Relaxed surfaces of MnWO4 (P2/c)

Miller indices refer to the conventional cell with roughly a = 4.8 Å, b = 5.8 Å, c = 5.0 Å, beta = 91.1°. A slab's termination, or an adsorbate's site, needn't be the most stable one. Unless it was free, the lattice is the bulk crystal's, which may come from another functional.

A (100) slab (4 Mn, 16 O and 4 W atoms), relaxed in RPBE:
24
Lattice="5.045 0 0 0 5.9373 0 0 0 24.4748" pbc="T T F"
Mn 1.194 1.052 7.981
O 3.041 0.988 8.528
O 0.462 5.26 8.458
O 0.154 2.494 8.743
O 2.618 3.616 8.799
W 1.1 4.105 9.676
W 3.603 2.04 9.92
O 4.515 3.651 10.779
O 2.02 2.317 10.883
O 4.375 0.826 11.032
O 1.787 5.17 11.007
Mn 3.53 4.897 12.183
Mn 1.036 1.04 12.292
O 0.191 5.111 13.443
O 2.779 0.767 13.467
O 2.546 3.62 13.592
O 0.051 2.286 13.696
W 0.963 3.897 14.555
W 3.466 1.832 14.799
O 1.948 2.321 15.676
O 4.412 3.444 15.732
O 1.525 4.949 15.947
O 4.104 0.678 16.017
Mn 3.372 4.885 16.494

A (100) slab with CO added as an adsorbate (1 C, 4 Mn, 17 O and 4 W atoms), relaxed in RPBE with the first 17 atoms held:
26
Lattice="5.045 0 0 0 5.9373 0 0 0 24.4748" pbc="T T F"
Mn 1.194 1.052 6.731
O 0.462 5.26 7.208
O 3.041 0.988 7.278
O 0.154 2.494 7.493
O 2.618 3.616 7.549
W 1.1 4.105 8.426
W 3.603 2.04 8.67
O 4.515 3.651 9.529
O 2.02 2.317 9.633
O 4.375 0.826 9.782
O 1.787 5.17 9.757
Mn 3.53 4.897 10.933
Mn 1.036 1.04 11.042
O 2.779 0.767 12.217
O 0.191 5.111 12.193
O 2.546 3.62 12.342
O 0.051 2.286 12.446
W 0.908 3.821 13.242
W 3.423 1.817 13.61
O 1.889 2.287 14.433
O 4.395 3.457 14.451
O 4.057 0.626 14.744
O 1.56 4.906 14.743
Mn 4.104 4.884 15.951
C 1.221 4.895 16.077
O 2.194 4.932 16.867

A (100) slab with CO added as an adsorbate (1 C, 4 Mn, 17 O and 4 W atoms, net moment 4 μB), relaxed in RPBE with the first 17 atoms held:
26
Lattice="5.045 0 0 0 5.9373 0 0 0 24.4748" pbc="T T F"
Mn 1.194 1.052 6.731
O 0.462 5.26 7.208
O 3.041 0.988 7.278
O 0.154 2.494 7.493
O 2.618 3.616 7.549
W 1.1 4.105 8.426
W 3.603 2.04 8.67
O 4.515 3.651 9.529
O 2.02 2.317 9.633
O 4.375 0.826 9.782
O 1.787 5.17 9.757
Mn 3.53 4.897 10.933
Mn 1.036 1.04 11.042
O 2.779 0.767 12.217
O 0.191 5.111 12.193
O 2.546 3.62 12.342
O 0.051 2.286 12.446
W 0.988 3.965 13.323
W 3.55 1.765 13.562
O 4.609 3.344 14.54
O 3.969 0.403 14.649
O 2.23 2.594 14.605
O 1.569 5.155 14.568
Mn 3.258 4.561 15.098
C 3.268 4.498 16.853
O 3.268 4.455 18.016

A (100) slab (4 Mn, 16 O and 4 W atoms), relaxed in RPBE with the first 17 atoms held:
24
Lattice="5.045 0 0 0 5.9373 0 0 0 24.4748" pbc="T T F"
Mn 1.194 1.052 6.731
O 0.462 5.26 7.208
O 3.041 0.988 7.278
O 0.154 2.494 7.493
O 2.618 3.616 7.549
W 1.1 4.105 8.426
W 3.603 2.04 8.67
O 4.515 3.651 9.529
O 2.02 2.317 9.633
O 4.375 0.826 9.782
O 1.787 5.17 9.757
Mn 3.53 4.897 10.933
Mn 1.036 1.04 11.042
O 2.779 0.767 12.217
O 0.191 5.111 12.193
O 2.546 3.62 12.342
O 0.051 2.286 12.446
W 0.962 3.865 13.269
W 3.408 1.849 13.575
O 1.866 2.29 14.404
O 4.347 3.426 14.464
O 1.368 4.899 14.736
O 3.994 0.745 14.861
Mn 4.576 5.018 15.514
